Relaxed structures from a DFT study of gaseous SiFClBr2; name: dibromochlorofluorosilane

They can include metastable forms and fragments. An ion may have rearranged or come apart. Learned potentials proposed many of the starting structures.

The neutral form of SiFClBr2 (2 Br, 1 Cl, 1 F and 1 Si atoms, singlet), relaxed in ωB97X-D3(BJ):
5
pbc="F F F"
Si -0.025 0.076 -0.04
F -0.17 1.237 -1.103
Cl -1.15 0.545 1.564
Br 2.068 -0.085 0.521
Br -0.723 -1.774 -0.942

The cation of SiFClBr2 (2 Br, 1 Cl, 1 F and 1 Si atoms, charge +1, doublet), relaxed in ωB97X-D3(BJ):
5
pbc="F F F"
Si -0.159 0.248 0.009
F -0.248 1.36 -1.072
Cl -1.239 0.55 1.613
Br 1.943 -0.383 0.346
Br -0.297 -1.775 -0.897

The anion of SiFClBr2 (2 Br, 1 Cl, 1 F and 1 Si atoms, charge -1, doublet), relaxed in ωB97X-D3(BJ):
5
pbc="F F F"
Si 0.162 -0.18 -0.092
F -0.195 1.187 -0.885
Cl -0.98 0.001 1.671
Br 2.322 0.589 0.715
Br -1.309 -1.597 -1.409
